Relaxed structures from a DFT study of these cases:
- As in place of one Si atom in the top plane of the Mo/Si-terminated tetragonal MoSi2(110) surface
- As in place of one Si atom 2.3 Å below the Mo/Si-terminated tetragonal MoSi2(110) surface
- As in place of one Si atom 4.5 Å below the Mo/Si-terminated tetragonal MoSi2(110) surface

They can include metastable forms, forms that only their symmetry keeps from distorting, and reference structures, such as a clean host or a free molecule. Many lattices were held, and may come from another functional. Learned potentials proposed many of the starting structures, and made any amorphous part.

A slab (1 As, 18 Mo and 35 Si atoms), relaxed in rev-vdW-DF2 with the first 18 atoms held:
54
Lattice="7.8727 0 0 -3.9298 6.8142 0 0 0 24.9" pbc="T T F"
Si -0.647 1.121 5.5
Mo 1.969 1.136 5.5
Si 4.585 1.15 5.5
Mo -1.965 3.407 5.5
Si 0.651 3.421 5.5
Si 3.292 3.393 5.5
Si -3.283 5.693 5.5
Si -0.642 5.664 5.5
Mo 1.974 5.678 5.5
Mo 0 0 7.773
Si 2.616 0.014 7.773
Si -1.318 2.286 7.773
Si 1.322 2.257 7.773
Mo 3.938 2.271 7.773
Si -2.612 4.529 7.773
Mo 0.004 4.543 7.773
Si 2.62 4.557 7.773
Si 1.327 6.8 7.773
Mo 1.97 1.136 10.036
Si 4.587 1.147 10.048
Mo -1.965 3.407 10.038
Si 0.653 3.418 10.048
Si 3.29 3.397 10.049
Si -3.281 5.689 10.05
Si -0.645 5.668 10.049
Mo 1.973 5.678 10.036
Si -0.649 1.126 10.052
Si 2.621 0.006 12.322
Si -1.317 2.283 12.335
Si 1.319 2.266 12.316
Mo 3.941 2.273 12.304
Si -2.614 4.533 12.327
Mo 0.001 4.542 12.304
Si 2.625 4.548 12.322
Mo -3.929 6.813 12.307
Si 1.321 6.807 12.316
Mo 1.967 1.136 14.543
Mo 1.975 5.68 14.543
Si -0.642 1.113 14.595
Si 4.584 1.149 14.609
Mo -1.969 3.415 14.591
Si 0.653 3.422 14.608
Si 3.296 3.397 14.616
Si -3.28 5.687 14.616
Si -0.648 5.663 14.616
Si -1.269 2.2 16.835
Mo 3.931 2.258 16.756
Mo 0.02 4.542 16.756
Mo -3.921 6.8 16.755
Si 2.628 0.067 16.857
Si 1.348 2.242 16.858
Si 2.569 4.574 16.857
Si 1.327 6.77 16.858
As -2.566 4.449 17.204

A slab (1 As, 18 Mo and 35 Si atoms), relaxed in rev-vdW-DF2 with the first 18 atoms held:
54
Lattice="7.8727 0 0 -3.9298 6.8142 0 0 0 24.9" pbc="T T F"
Si -0.647 1.121 5.5
Mo 1.969 1.136 5.5
Si 4.585 1.15 5.5
Mo -1.965 3.407 5.5
Si 0.651 3.421 5.5
Si 3.292 3.393 5.5
Si -3.283 5.693 5.5
Si -0.642 5.664 5.5
Mo 1.974 5.678 5.5
Mo 0 0 7.773
Si 2.616 0.014 7.773
Si -1.318 2.286 7.773
Si 1.322 2.257 7.773
Mo 3.938 2.271 7.773
Si -2.612 4.529 7.773
Mo 0.004 4.543 7.773
Si 2.62 4.557 7.773
Si 1.327 6.8 7.773
Si -0.648 1.124 10.049
Mo 1.968 1.138 10.036
Si 4.589 1.148 10.048
Mo -1.964 3.406 10.042
Si 0.654 3.417 10.048
Si 3.29 3.396 10.049
Si -0.642 5.663 10.043
Mo 1.974 5.677 10.042
Si 4.59 5.689 10.048
Si 2.609 0.027 12.271
Si -1.313 2.281 12.326
Si 1.319 2.264 12.329
Mo 3.938 2.268 12.316
Mo 0.005 4.543 12.312
Si 5.252 4.531 12.322
Si 2.622 4.55 12.326
Mo -3.926 6.813 12.316
Si 1.33 6.809 12.322
Si -0.643 1.117 14.626
Mo 1.968 1.138 14.57
Si 4.617 1.188 14.628
Mo -1.961 3.411 14.569
Si 0.68 3.371 14.631
Si 3.294 3.387 14.626
As -0.645 5.668 14.629
Mo 1.969 5.677 14.569
Si 4.54 5.684 14.628
Mo 3.942 2.269 16.77
Mo 0.009 4.533 16.765
Mo 3.943 6.81 16.77
Si 1.332 2.24 16.901
Si -1.329 2.304 16.906
Si 5.268 4.502 16.914
Si 2.61 4.575 16.906
Si 1.346 6.78 16.914
Si 2.58 0.076 17

A slab (1 As, 18 Mo and 35 Si atoms), relaxed in rev-vdW-DF2 with the first 18 atoms held:
54
Lattice="7.8727 0 0 -3.9298 6.8142 0 0 0 24.9" pbc="T T F"
Si -0.647 1.121 5.5
Mo 1.969 1.136 5.5
Si 4.585 1.15 5.5
Mo -1.965 3.407 5.5
Si 0.651 3.421 5.5
Si 3.292 3.393 5.5
Si -3.283 5.693 5.5
Si -0.642 5.664 5.5
Mo 1.974 5.678 5.5
Mo 0 0 7.773
Si 2.616 0.014 7.773
Si -1.318 2.286 7.773
Si 1.322 2.257 7.773
Mo 3.938 2.271 7.773
Si -2.612 4.529 7.773
Mo 0.004 4.543 7.773
Si 2.62 4.557 7.773
Si 1.327 6.8 7.773
Si -0.641 1.129 10.045
Mo 1.971 1.134 10.047
Si 4.577 1.165 10.004
Mo -1.964 3.405 10.047
Si -0.652 5.663 10.045
Mo 1.973 5.679 10.046
Si 0.655 3.419 10.051
Si 3.29 3.397 10.053
Si 4.59 5.689 10.05
Si -1.28 2.318 12.334
Si 1.324 2.26 12.336
Mo 3.937 2.273 12.315
Mo 0.009 4.545 12.315
Si 2.654 4.499 12.342
Si 5.257 4.529 12.336
Si -1.361 6.812 12.334
As 1.324 6.805 12.335
Mo 3.939 6.812 12.315
Si -0.639 1.122 14.645
Mo 1.975 1.133 14.571
Si 0.651 3.422 14.639
Si 3.294 3.388 14.644
Mo 5.907 3.4 14.571
Si -0.647 5.657 14.645
Mo 1.974 5.677 14.573
Si 4.589 5.693 14.639
Si 4.577 1.164 14.689
Mo 3.935 2.277 16.797
Mo 0.005 4.539 16.777
Mo -3.928 6.811 16.777
Si 2.603 0.035 16.906
Si 1.331 2.235 16.903
Si -1.33 2.307 16.907
Si -2.597 4.51 16.903
Si 2.61 4.575 16.913
Si 1.343 6.772 16.92
